Relaxed surfaces of Rb2HfO3 (Cmc21)

Miller indices refer to the conventional cell with roughly a = 12.5 Å, b = 7.3 Å, c = 6.2 Å. A slab's termination, or an adsorbate's site, needn't be the most stable one. Unless it was free, the lattice is the bulk crystal's, which may come from another functional.

A (100) slab (4 Hf, 12 O and 8 Rb atoms), relaxed in r2SCAN:
24
Lattice="5.9695 0 0 0 7.4059 0 0 0 26.2694" pbc="T T F"
Rb 3.211 2.484 7.968
Rb 0.227 4.922 7.968
O 0.014 2.255 8.494
O 2.998 5.151 8.494
O 2.306 0.608 9.917
O 5.291 6.798 9.917
Hf 0.37 1.115 9.981
Hf 3.354 6.291 9.981
O 0.072 2.069 11.609
O 3.056 5.337 11.609
Rb 3.185 2.54 12.032
Rb 0.2 4.866 12.032
Rb 0.2 1.163 14.237
Rb 3.185 6.243 14.237
O 3.056 1.634 14.66
O 0.072 5.772 14.66
Hf 3.354 2.588 16.289
Hf 0.37 4.818 16.289
O 5.291 3.095 16.352
O 2.306 4.311 16.352
O 2.998 1.448 17.776
O 0.014 5.958 17.776
Rb 0.227 1.219 18.301
Rb 3.211 6.187 18.301
